Relaxed structures from a DFT study of atomic O adsorbed on Ru(0001) precovered with 10.1 O per nm²

They can include metastable forms and reference structures, such as a clean host or a free molecule. Learned potentials proposed many of the starting structures, and made any amorphous part.

A slab (O16Ru100), relaxed in rev-vdW-DF2 with the first 50 atoms held:
116
Lattice="13.5531 0 0 -6.7765 11.7373 0 0 0 22.5" pbc="T T F"
Ru 0 1.565 6
Ru 2.711 1.565 6
Ru 5.421 1.565 6
Ru 8.132 1.565 6
Ru 10.842 1.565 6
Ru -1.355 3.912 6
Ru 1.355 3.912 6
Ru 4.066 3.912 6
Ru 6.777 3.912 6
Ru 9.487 3.912 6
Ru -2.711 6.26 6
Ru 0 6.26 6
Ru 2.711 6.26 6
Ru 5.421 6.26 6
Ru 8.132 6.26 6
Ru -4.066 8.607 6
Ru -1.355 8.607 6
Ru 1.355 8.607 6
Ru 4.066 8.607 6
Ru 6.776 8.607 6
Ru -5.421 10.955 6
Ru -2.711 10.955 6
Ru 0 10.955 6
Ru 2.711 10.955 6
Ru 5.421 10.955 6
Ru 1.355 0.782 8.138
Ru 4.066 0.782 8.138
Ru 6.777 0.782 8.138
Ru 9.487 0.782 8.138
Ru 12.198 0.782 8.138
Ru 0 3.13 8.138
Ru 2.711 3.13 8.138
Ru 5.421 3.13 8.138
Ru 8.132 3.13 8.138
Ru 10.843 3.13 8.138
Ru -1.355 5.477 8.138
Ru 1.355 5.477 8.138
Ru 4.066 5.477 8.138
Ru 6.777 5.477 8.138
Ru 9.487 5.477 8.138
Ru -2.711 7.825 8.138
Ru 0 7.825 8.138
Ru 2.711 7.825 8.138
Ru 5.421 7.825 8.138
Ru 8.132 7.825 8.138
Ru -4.066 10.172 8.138
Ru -1.355 10.172 8.138
Ru 1.355 10.172 8.138
Ru 4.066 10.172 8.138
Ru 6.777 10.172 8.138
Ru -1.347 8.607 10.243
Ru 1.356 8.605 10.243
Ru -2.704 10.959 10.25
Ru 2.713 10.959 10.25
Ru 0.006 1.57 10.27
Ru 2.718 1.559 10.31
Ru 5.42 1.571 10.257
Ru 8.141 1.57 10.256
Ru 10.843 1.556 10.31
Ru -1.339 3.906 10.264
Ru 1.347 3.902 10.264
Ru 4.079 3.918 10.314
Ru 6.78 3.925 10.268
Ru 9.481 3.919 10.313
Ru 8.128 6.249 10.262
Ru -2.705 6.256 10.255
Ru 0.004 6.256 10.339
Ru 2.713 6.257 10.255
Ru 5.434 6.252 10.263
Ru -4.05 8.608 10.307
Ru 4.06 8.607 10.306
Ru 6.78 8.623 10.28
Ru -5.418 10.942 10.253
Ru 5.426 10.94 10.253
Ru 0.005 10.96 10.346
Ru 1.383 0.768 12.441
Ru 4.066 0.838 12.424
Ru 9.492 0.837 12.423
Ru 12.176 0.766 12.44
Ru 2.753 3.107 12.393
Ru 10.807 3.11 12.39
Ru -1.341 5.47 12.435
Ru 1.348 5.472 12.437
Ru 4.079 5.487 12.423
Ru 9.48 5.486 12.424
Ru -2.69 7.842 12.416
Ru 0.004 7.827 12.435
Ru 2.696 7.839 12.414
Ru 5.409 7.877 12.379
Ru 8.148 7.877 12.376
Ru -4.089 10.136 12.419
Ru 4.101 10.135 12.421
Ru -1.338 10.165 12.423
Ru 1.345 10.168 12.425
Ru 6.78 0.765 12.473
Ru 0.003 3.126 12.482
Ru 5.372 3.139 12.469
Ru 8.187 3.138 12.468
Ru 6.781 5.487 12.478
Ru 6.781 10.088 12.464
O -2.705 6.263 13.649
O 5.398 6.373 13.647
O 8.164 6.375 13.647
O -2.72 10.968 13.621
O 2.73 10.967 13.619
O 0.003 1.534 13.656
O 5.385 1.571 13.704
O 8.176 1.569 13.705
O -1.454 3.883 13.662
O 1.462 3.883 13.663
O 6.78 3.902 13.675
O 2.713 6.263 13.652
O -1.353 8.613 13.687
O 1.363 8.612 13.685
O -5.405 10.897 13.679
O 5.417 10.899 13.681

A slab (O16Ru100), relaxed in rev-vdW-DF2 with the first 50 atoms held:
116
Lattice="13.5531 0 0 -6.7765 11.7373 0 0 0 22.5" pbc="T T F"
Ru 0 1.565 6
Ru 2.711 1.565 6
Ru 5.421 1.565 6
Ru 8.132 1.565 6
Ru 10.842 1.565 6
Ru -1.355 3.912 6
Ru 1.355 3.912 6
Ru 4.066 3.912 6
Ru 6.777 3.912 6
Ru 9.487 3.912 6
Ru -2.711 6.26 6
Ru 0 6.26 6
Ru 2.711 6.26 6
Ru 5.421 6.26 6
Ru 8.132 6.26 6
Ru -4.066 8.607 6
Ru -1.355 8.607 6
Ru 1.355 8.607 6
Ru 4.066 8.607 6
Ru 6.776 8.607 6
Ru -5.421 10.955 6
Ru -2.711 10.955 6
Ru 0 10.955 6
Ru 2.711 10.955 6
Ru 5.421 10.955 6
Ru 1.355 0.782 8.138
Ru 4.066 0.782 8.138
Ru 6.777 0.782 8.138
Ru 9.487 0.782 8.138
Ru 12.198 0.782 8.138
Ru 0 3.13 8.138
Ru 2.711 3.13 8.138
Ru 5.421 3.13 8.138
Ru 8.132 3.13 8.138
Ru 10.843 3.13 8.138
Ru -1.355 5.477 8.138
Ru 1.355 5.477 8.138
Ru 4.066 5.477 8.138
Ru 6.777 5.477 8.138
Ru 9.487 5.477 8.138
Ru -2.711 7.825 8.138
Ru 0 7.825 8.138
Ru 2.711 7.825 8.138
Ru 5.421 7.825 8.138
Ru 8.132 7.825 8.138
Ru -4.066 10.172 8.138
Ru -1.355 10.172 8.138
Ru 1.355 10.172 8.138
Ru 4.066 10.172 8.138
Ru 6.777 10.172 8.138
Ru 8.133 6.233 10.25
Ru -1.352 8.619 10.25
Ru 1.356 8.605 10.245
Ru -2.691 10.974 10.245
Ru 2.71 10.954 10.249
Ru 5.406 10.951 10.241
Ru -0.005 1.569 10.268
Ru 2.736 1.558 10.28
Ru 5.417 1.565 10.261
Ru 8.142 1.567 10.257
Ru 10.852 1.554 10.311
Ru -1.338 3.903 10.263
Ru 1.345 3.904 10.259
Ru 4.082 3.917 10.31
Ru 6.774 3.925 10.271
Ru 9.486 3.919 10.313
Ru -2.714 6.251 10.255
Ru 0.001 6.255 10.34
Ru 2.71 6.258 10.253
Ru 5.439 6.255 10.263
Ru -4.049 8.602 10.299
Ru 4.058 8.613 10.307
Ru 6.78 8.609 10.268
Ru -5.422 10.944 10.274
Ru -0.002 10.955 10.351
Ru 12.2 0.747 12.43
Ru 1.394 0.783 12.355
Ru 4.017 0.809 12.428
Ru 9.498 0.83 12.425
Ru 2.756 3.111 12.375
Ru 10.807 3.101 12.396
Ru -1.347 5.459 12.44
Ru 1.345 5.471 12.433
Ru 4.084 5.477 12.42
Ru 9.477 5.491 12.424
Ru -2.672 7.809 12.411
Ru 0.001 7.83 12.432
Ru 2.702 7.838 12.416
Ru 5.384 7.846 12.374
Ru 8.151 7.926 12.441
Ru -4.167 10.144 12.429
Ru 4.107 10.136 12.415
Ru 6.84 10.085 12.437
Ru -1.358 10.164 12.439
Ru 1.349 10.169 12.429
Ru 6.786 0.756 12.467
Ru 0.002 3.125 12.479
Ru 5.369 3.13 12.461
Ru 8.19 3.129 12.463
Ru 6.781 5.49 12.481
O 0.079 1.479 13.632
O 2.712 6.256 13.645
O -2.789 10.953 13.627
O 2.74 10.966 13.626
O 5.372 1.548 13.676
O 8.178 1.564 13.704
O -1.452 3.869 13.667
O 1.462 3.879 13.652
O 6.782 3.892 13.665
O -2.707 6.248 13.664
O 8.164 6.334 13.651
O 5.391 6.359 13.656
O -1.358 8.61 13.688
O 1.365 8.606 13.68
O 5.466 10.892 13.657
O -5.423 9.397 13.831

A slab (O16Ru100), relaxed in rev-vdW-DF2 with the first 50 atoms held:
116
Lattice="13.5531 0 0 -6.7765 11.7373 0 0 0 22.5" pbc="T T F"
Ru 0 1.565 6
Ru 2.711 1.565 6
Ru 5.421 1.565 6
Ru 8.132 1.565 6
Ru 10.842 1.565 6
Ru -1.355 3.912 6
Ru 1.355 3.912 6
Ru 4.066 3.912 6
Ru 6.777 3.912 6
Ru 9.487 3.912 6
Ru -2.711 6.26 6
Ru 0 6.26 6
Ru 2.711 6.26 6
Ru 5.421 6.26 6
Ru 8.132 6.26 6
Ru -4.066 8.607 6
Ru -1.355 8.607 6
Ru 1.355 8.607 6
Ru 4.066 8.607 6
Ru 6.776 8.607 6
Ru -5.421 10.955 6
Ru -2.711 10.955 6
Ru 0 10.955 6
Ru 2.711 10.955 6
Ru 5.421 10.955 6
Ru 1.355 0.782 8.138
Ru 4.066 0.782 8.138
Ru 6.777 0.782 8.138
Ru 9.487 0.782 8.138
Ru 12.198 0.782 8.138
Ru 0 3.13 8.138
Ru 2.711 3.13 8.138
Ru 5.421 3.13 8.138
Ru 8.132 3.13 8.138
Ru 10.843 3.13 8.138
Ru -1.355 5.477 8.138
Ru 1.355 5.477 8.138
Ru 4.066 5.477 8.138
Ru 6.777 5.477 8.138
Ru 9.487 5.477 8.138
Ru -2.711 7.825 8.138
Ru 0 7.825 8.138
Ru 2.711 7.825 8.138
Ru 5.421 7.825 8.138
Ru 8.132 7.825 8.138
Ru -4.066 10.172 8.138
Ru -1.355 10.172 8.138
Ru 1.355 10.172 8.138
Ru 4.066 10.172 8.138
Ru 6.777 10.172 8.138
Ru 5.424 1.553 10.245
Ru 1.375 3.924 10.246
Ru 9.482 3.928 10.238
Ru 5.424 6.243 10.249
Ru -4.062 8.607 10.248
Ru -5.431 10.949 10.249
Ru 5.424 10.925 10.23
Ru 2.728 10.952 10.25
Ru 0.011 1.558 10.299
Ru 2.72 1.577 10.256
Ru 8.133 1.578 10.256
Ru 10.838 1.563 10.3
Ru -1.356 3.906 10.272
Ru 4.061 3.911 10.313
Ru 6.789 3.911 10.316
Ru -2.723 6.268 10.307
Ru 0.013 6.261 10.289
Ru 2.706 6.257 10.272
Ru 8.132 6.258 10.252
Ru -1.344 8.605 10.256
Ru 1.352 8.598 10.264
Ru 4.058 8.613 10.315
Ru 6.791 8.613 10.314
Ru -2.714 10.96 10.311
Ru 0.011 10.964 10.309
Ru 1.385 0.766 12.404
Ru 4.106 0.763 12.435
Ru 6.749 0.768 12.437
Ru 9.462 0.773 12.399
Ru 2.686 3.143 12.422
Ru 8.164 3.147 12.425
Ru 10.943 3.108 12.448
Ru 5.426 3.186 12.399
Ru 6.749 5.448 12.43
Ru -1.389 5.503 12.368
Ru 4.095 5.452 12.446
Ru 9.542 5.452 12.417
Ru -2.719 7.839 12.424
Ru 2.72 7.848 12.433
Ru 8.143 7.834 12.411
Ru 5.425 7.877 12.392
Ru -4.079 10.176 12.415
Ru -1.359 10.242 12.392
Ru 1.369 10.175 12.415
Ru 4.1 10.155 12.44
Ru 6.75 10.153 12.442
Ru 12.194 0.883 12.456
Ru -0.081 3.074 12.455
Ru 1.343 5.443 12.494
Ru -0.016 7.854 12.49
O 2.742 1.559 13.643
O 8.141 6.231 13.623
O 8.119 1.565 13.651
O 5.427 1.654 13.658
O 1.306 3.836 13.678
O 9.57 3.897 13.671
O -0.127 6.212 13.667
O 2.769 6.258 13.665
O 5.434 6.348 13.652
O -4.064 8.606 13.671
O -1.394 8.737 13.651
O 1.382 8.651 13.688
O -5.433 10.95 13.663
O 2.73 10.957 13.656
O 5.423 11 13.663
O 12.194 2.343 13.84

A slab (O16Ru100), relaxed in rev-vdW-DF2 with the first 50 atoms held:
116
Lattice="13.5531 0 0 -6.7765 11.7373 0 0 0 22.5" pbc="T T F"
Ru 0 1.565 6
Ru 2.711 1.565 6
Ru 5.421 1.565 6
Ru 8.132 1.565 6
Ru 10.842 1.565 6
Ru -1.355 3.912 6
Ru 1.355 3.912 6
Ru 4.066 3.912 6
Ru 6.777 3.912 6
Ru 9.487 3.912 6
Ru -2.711 6.26 6
Ru 0 6.26 6
Ru 2.711 6.26 6
Ru 5.421 6.26 6
Ru 8.132 6.26 6
Ru -4.066 8.607 6
Ru -1.355 8.607 6
Ru 1.355 8.607 6
Ru 4.066 8.607 6
Ru 6.776 8.607 6
Ru -5.421 10.955 6
Ru -2.711 10.955 6
Ru 0 10.955 6
Ru 2.711 10.955 6
Ru 5.421 10.955 6
Ru 1.355 0.782 8.138
Ru 4.066 0.782 8.138
Ru 6.777 0.782 8.138
Ru 9.487 0.782 8.138
Ru 12.198 0.782 8.138
Ru 0 3.13 8.138
Ru 2.711 3.13 8.138
Ru 5.421 3.13 8.138
Ru 8.132 3.13 8.138
Ru 10.843 3.13 8.138
Ru -1.355 5.477 8.138
Ru 1.355 5.477 8.138
Ru 4.066 5.477 8.138
Ru 6.777 5.477 8.138
Ru 9.487 5.477 8.138
Ru -2.711 7.825 8.138
Ru 0 7.825 8.138
Ru 2.711 7.825 8.138
Ru 5.421 7.825 8.138
Ru 8.132 7.825 8.138
Ru -4.066 10.172 8.138
Ru -1.355 10.172 8.138
Ru 1.355 10.172 8.138
Ru 4.066 10.172 8.138
Ru 6.777 10.172 8.138
Ru 5.425 1.553 10.245
Ru 1.376 3.924 10.249
Ru 9.484 3.929 10.239
Ru 8.134 6.26 10.248
Ru -1.341 8.606 10.245
Ru -5.429 10.948 10.248
Ru 0.012 1.559 10.3
Ru 2.718 1.575 10.257
Ru 8.133 1.577 10.261
Ru 10.835 1.566 10.297
Ru -1.359 3.906 10.27
Ru 4.056 3.908 10.311
Ru 6.788 3.909 10.311
Ru -2.718 6.27 10.312
Ru 0.012 6.255 10.267
Ru 2.702 6.254 10.271
Ru 5.424 6.25 10.257
Ru -4.06 8.607 10.251
Ru 1.357 8.589 10.311
Ru 4.069 8.615 10.274
Ru 6.783 8.612 10.346
Ru 2.728 10.945 10.261
Ru 5.413 10.928 10.25
Ru -2.712 10.957 10.309
Ru -0.001 10.966 10.283
Ru 1.382 0.76 12.407
Ru 4.1 0.758 12.438
Ru 6.734 0.769 12.433
Ru 9.458 0.766 12.409
Ru -0.084 3.074 12.442
Ru 2.684 3.143 12.42
Ru 10.941 3.115 12.445
Ru 5.425 3.18 12.394
Ru 8.163 3.154 12.42
Ru 6.746 5.44 12.422
Ru -1.392 5.509 12.373
Ru 9.541 5.459 12.421
Ru -2.716 7.842 12.429
Ru 2.69 7.818 12.449
Ru 8.137 7.829 12.424
Ru 0.02 7.873 12.433
Ru -4.078 10.176 12.419
Ru -1.331 10.232 12.381
Ru 1.328 10.159 12.365
Ru 6.772 10.185 12.441
Ru 12.19 0.89 12.452
Ru 4.093 5.418 12.467
Ru 1.342 5.469 12.481
Ru 5.456 7.825 12.46
Ru 4.069 10.182 12.478
O 2.733 1.565 13.643
O 8.115 1.571 13.637
O 8.141 6.229 13.628
O -0.111 6.274 13.641
O -1.322 8.728 13.641
O 2.607 10.928 13.649
O 5.421 1.651 13.659
O 1.293 3.851 13.658
O 9.569 3.9 13.667
O 2.725 6.242 13.681
O 5.452 6.218 13.697
O -4.054 8.607 13.675
O 4.074 8.594 13.667
O -5.42 10.956 13.682
O 5.441 11.039 13.66
O -1.361 2.356 13.837

A slab (O17Ru100), relaxed in rev-vdW-DF2 with the first 50 atoms held:
117
Lattice="13.5531 0 0 -6.7765 11.7373 0 0 0 20" pbc="T T F"
Ru 0 1.565 6
Ru 2.711 1.565 6
Ru 5.421 1.565 6
Ru 8.132 1.565 6
Ru 10.842 1.565 6
Ru -1.355 3.912 6
Ru 1.355 3.912 6
Ru 4.066 3.912 6
Ru 6.777 3.912 6
Ru 9.487 3.912 6
Ru -2.711 6.26 6
Ru 0 6.26 6
Ru 2.711 6.26 6
Ru 5.421 6.26 6
Ru 8.132 6.26 6
Ru -4.066 8.607 6
Ru -1.355 8.607 6
Ru 1.355 8.607 6
Ru 4.066 8.607 6
Ru 6.776 8.607 6
Ru -5.421 10.955 6
Ru -2.711 10.955 6
Ru 0 10.955 6
Ru 2.711 10.955 6
Ru 5.421 10.955 6
Ru 1.355 0.782 8.138
Ru 4.066 0.782 8.138
Ru 6.777 0.782 8.138
Ru 9.487 0.782 8.138
Ru 12.198 0.782 8.138
Ru 0 3.13 8.138
Ru 2.711 3.13 8.138
Ru 5.421 3.13 8.138
Ru 8.132 3.13 8.138
Ru 10.843 3.13 8.138
Ru -1.355 5.477 8.138
Ru 1.355 5.477 8.138
Ru 4.066 5.477 8.138
Ru 6.777 5.477 8.138
Ru 9.487 5.477 8.138
Ru -2.711 7.825 8.138
Ru 0 7.825 8.138
Ru 2.711 7.825 8.138
Ru 5.421 7.825 8.138
Ru 8.132 7.825 8.138
Ru -4.066 10.172 8.138
Ru -1.355 10.172 8.138
Ru 1.355 10.172 8.138
Ru 4.066 10.172 8.138
Ru 6.777 10.172 8.138
Ru 0.004 1.564 10.248
Ru 10.846 1.565 10.243
Ru 9.481 3.905 10.247
Ru -4.043 8.62 10.248
Ru 4.065 8.624 10.236
Ru 2.711 10.956 10.246
Ru 2.715 1.559 10.339
Ru 5.42 1.574 10.274
Ru 8.136 1.565 10.341
Ru -1.353 3.913 10.333
Ru 1.358 3.922 10.266
Ru 4.082 3.898 10.262
Ru 6.771 3.885 10.25
Ru -2.708 6.269 10.255
Ru 0.014 6.252 10.259
Ru 2.707 6.266 10.27
Ru 5.421 6.264 10.29
Ru 8.147 6.253 10.296
Ru -1.364 8.605 10.309
Ru 1.368 8.607 10.304
Ru 6.774 8.6 10.267
Ru -5.406 10.946 10.263
Ru -2.723 10.95 10.271
Ru 0.003 10.943 10.255
Ru 5.411 10.959 10.304
Ru 1.363 0.782 12.43
Ru 9.491 0.785 12.423
Ru 12.183 0.783 12.415
Ru -0.007 3.146 12.424
Ru 8.137 3.135 12.433
Ru 10.844 3.122 12.425
Ru -1.347 5.48 12.435
Ru 4.062 5.47 12.417
Ru 9.515 5.45 12.407
Ru 6.777 5.587 12.442
Ru -2.731 7.829 12.422
Ru 2.739 7.84 12.415
Ru 5.523 7.804 12.44
Ru 8.05 7.767 12.439
Ru 0 7.878 12.391
Ru 1.326 10.135 12.42
Ru 4.118 10.155 12.412
Ru 6.741 10.197 12.368
Ru 4.046 0.789 12.46
Ru 6.809 0.782 12.459
Ru 2.705 3.105 12.451
Ru 5.423 3.136 12.48
Ru 1.332 5.497 12.493
Ru -1.328 10.118 12.461
Ru -4.075 10.162 12.479
O 6.81 3.99 13.644
O -4.12 8.545 13.65
O 2.719 10.921 13.627
O -0.003 1.565 13.651
O 5.439 1.552 13.68
O 10.849 1.556 13.679
O 1.323 3.876 13.688
O 4.053 3.922 13.677
O 9.493 3.904 13.678
O -2.708 6.26 13.659
O 2.741 6.312 13.665
O -0.038 6.382 13.669
O 4.147 8.601 13.653
O -5.525 10.933 13.654
O -2.692 10.939 13.677
O 0.031 10.909 13.697
O 6.773 7.048 13.835

A slab (O17Ru100), relaxed in rev-vdW-DF2 with the first 50 atoms held:
117
Lattice="13.5531 0 0 -6.7765 11.7373 0 0 0 20" pbc="T T F"
Ru 0 1.565 6
Ru 2.711 1.565 6
Ru 5.421 1.565 6
Ru 8.132 1.565 6
Ru 10.842 1.565 6
Ru -1.355 3.912 6
Ru 1.355 3.912 6
Ru 4.066 3.912 6
Ru 6.777 3.912 6
Ru 9.487 3.912 6
Ru -2.711 6.26 6
Ru 0 6.26 6
Ru 2.711 6.26 6
Ru 5.421 6.26 6
Ru 8.132 6.26 6
Ru -4.066 8.607 6
Ru -1.355 8.607 6
Ru 1.355 8.607 6
Ru 4.066 8.607 6
Ru 6.776 8.607 6
Ru -5.421 10.955 6
Ru -2.711 10.955 6
Ru 0 10.955 6
Ru 2.711 10.955 6
Ru 5.421 10.955 6
Ru 1.355 0.782 8.138
Ru 4.066 0.782 8.138
Ru 6.777 0.782 8.138
Ru 9.487 0.782 8.138
Ru 12.198 0.782 8.138
Ru 0 3.13 8.138
Ru 2.711 3.13 8.138
Ru 5.421 3.13 8.138
Ru 8.132 3.13 8.138
Ru 10.843 3.13 8.138
Ru -1.355 5.477 8.138
Ru 1.355 5.477 8.138
Ru 4.066 5.477 8.138
Ru 6.777 5.477 8.138
Ru 9.487 5.477 8.138
Ru -2.711 7.825 8.138
Ru 0 7.825 8.138
Ru 2.711 7.825 8.138
Ru 5.421 7.825 8.138
Ru 8.132 7.825 8.138
Ru -4.066 10.172 8.138
Ru -1.355 10.172 8.138
Ru 1.355 10.172 8.138
Ru 4.066 10.172 8.138
Ru 6.777 10.172 8.138
Ru 9.466 3.906 10.241
Ru -4.048 8.623 10.248
Ru 4.053 8.627 10.249
Ru 0.002 1.57 10.275
Ru 2.731 1.579 10.305
Ru 5.422 1.569 10.267
Ru 8.126 1.579 10.31
Ru 10.844 1.569 10.27
Ru -1.356 3.917 10.294
Ru 1.376 3.923 10.263
Ru 4.08 3.898 10.264
Ru 6.774 3.885 10.25
Ru 0.018 6.248 10.263
Ru -2.719 6.256 10.259
Ru 2.703 6.262 10.276
Ru 5.419 6.263 10.292
Ru 8.146 6.254 10.3
Ru -1.366 8.601 10.308
Ru 1.369 8.605 10.303
Ru 6.781 8.621 10.293
Ru -5.414 10.94 10.268
Ru -2.717 10.948 10.269
Ru 0.003 10.941 10.255
Ru 5.413 10.927 10.252
Ru 2.729 10.955 10.266
Ru 1.392 0.799 12.361
Ru 4.06 0.804 12.447
Ru 9.453 0.8 12.374
Ru 12.196 0.883 12.429
Ru -0.079 3.064 12.433
Ru 2.668 3.079 12.442
Ru 8.169 3.112 12.424
Ru 10.913 3.057 12.439
Ru 9.521 5.447 12.418
Ru -1.353 5.52 12.417
Ru 4.059 5.468 12.418
Ru 6.779 5.582 12.434
Ru -2.741 7.827 12.427
Ru 2.732 7.841 12.425
Ru 0.001 7.872 12.387
Ru -1.329 10.112 12.446
Ru 1.336 10.134 12.429
Ru 6.774 10.22 12.422
Ru 6.796 0.8 12.45
Ru 5.428 3.136 12.479
Ru 1.324 5.484 12.493
Ru 5.511 7.779 12.452
Ru 8.044 7.77 12.452
Ru -4.077 10.161 12.473
Ru 4.079 10.174 12.47
O 6.836 3.985 13.63
O -2.683 10.939 13.649
O 2.668 11.028 13.633
O 5.44 11.033 13.642
O 5.439 1.556 13.687
O 1.275 3.813 13.666
O 9.544 3.846 13.655
O 4.029 3.909 13.657
O -2.715 6.26 13.671
O 2.734 6.295 13.664
O -0.04 6.371 13.667
O -4.124 8.55 13.66
O 4.122 8.562 13.662
O 0.023 10.908 13.671
O -5.439 11.051 13.654
O 12.194 2.347 13.825
O 6.773 7.038 13.84

A slab (O17Ru100), relaxed in rev-vdW-DF2 with the first 50 atoms held:
117
Lattice="13.5531 0 0 -6.7765 11.7373 0 0 0 20" pbc="T T F"
Ru 0 1.565 6
Ru 2.711 1.565 6
Ru 5.421 1.565 6
Ru 8.132 1.565 6
Ru 10.842 1.565 6
Ru -1.355 3.912 6
Ru 1.355 3.912 6
Ru 4.066 3.912 6
Ru 6.777 3.912 6
Ru 9.487 3.912 6
Ru -2.711 6.26 6
Ru 0 6.26 6
Ru 2.711 6.26 6
Ru 5.421 6.26 6
Ru 8.132 6.26 6
Ru -4.066 8.607 6
Ru -1.355 8.607 6
Ru 1.355 8.607 6
Ru 4.066 8.607 6
Ru 6.776 8.607 6
Ru -5.421 10.955 6
Ru -2.711 10.955 6
Ru 0 10.955 6
Ru 2.711 10.955 6
Ru 5.421 10.955 6
Ru 1.355 0.782 8.138
Ru 4.066 0.782 8.138
Ru 6.777 0.782 8.138
Ru 9.487 0.782 8.138
Ru 12.198 0.782 8.138
Ru 0 3.13 8.138
Ru 2.711 3.13 8.138
Ru 5.421 3.13 8.138
Ru 8.132 3.13 8.138
Ru 10.843 3.13 8.138
Ru -1.355 5.477 8.138
Ru 1.355 5.477 8.138
Ru 4.066 5.477 8.138
Ru 6.777 5.477 8.138
Ru 9.487 5.477 8.138
Ru -2.711 7.825 8.138
Ru 0 7.825 8.138
Ru 2.711 7.825 8.138
Ru 5.421 7.825 8.138
Ru 8.132 7.825 8.138
Ru -4.066 10.172 8.138
Ru -1.355 10.172 8.138
Ru 1.355 10.172 8.138
Ru 4.066 10.172 8.138
Ru 6.777 10.172 8.138
Ru 10.845 1.56 10.248
Ru -1.349 3.91 10.249
Ru 8.131 6.247 10.242
Ru 5.436 6.266 10.245
Ru 4.065 8.61 10.246
Ru -5.417 10.954 10.246
Ru 5.427 10.956 10.244
Ru 0.003 1.567 10.332
Ru 2.714 1.575 10.267
Ru 5.432 1.553 10.259
Ru 8.127 1.554 10.259
Ru 1.37 3.904 10.257
Ru 4.061 3.906 10.262
Ru 6.777 3.919 10.299
Ru 9.501 3.916 10.305
Ru -2.705 6.267 10.262
Ru -0.005 6.264 10.305
Ru 2.719 6.266 10.299
Ru -4.055 8.603 10.264
Ru -1.361 8.601 10.268
Ru 1.362 8.6 10.252
Ru 6.782 8.605 10.337
Ru -2.706 10.951 10.337
Ru 0.006 10.965 10.27
Ru 2.715 10.955 10.339
Ru 1.348 0.797 12.428
Ru 9.495 0.784 12.433
Ru 12.208 0.777 12.425
Ru 0.01 3.131 12.435
Ru 5.437 3.149 12.42
Ru 10.852 3.133 12.409
Ru 8.139 3.185 12.382
Ru 6.82 5.446 12.431
Ru 9.46 5.424 12.448
Ru -1.36 5.485 12.412
Ru 1.356 5.527 12.385
Ru 4.076 5.494 12.401
Ru 2.686 7.793 12.425
Ru 5.428 7.838 12.413
Ru -4.063 10.169 12.422
Ru 4.069 10.18 12.425
Ru 6.775 10.168 12.423
Ru 4.056 0.761 12.45
Ru 6.78 0.786 12.476
Ru 2.686 3.148 12.493
Ru -2.693 7.839 12.488
Ru 0.029 7.774 12.458
Ru 8.106 7.83 12.454
Ru -1.365 10.188 12.462
Ru 1.386 10.184 12.459
O 8.165 1.681 13.644
O 5.444 6.264 13.639
O 2.679 1.529 13.691
O 5.41 1.586 13.663
O 10.851 1.566 13.664
O -1.352 3.912 13.656
O 1.318 4.04 13.673
O 4.095 3.968 13.662
O -2.703 6.207 13.664
O 8.123 6.224 13.699
O -4.095 8.646 13.681
O -1.316 8.606 13.686
O 1.385 8.564 13.69
O 4.054 8.595 13.65
O 5.426 10.949 13.679
O -5.425 10.958 13.659
O 0.02 10.951 13.69
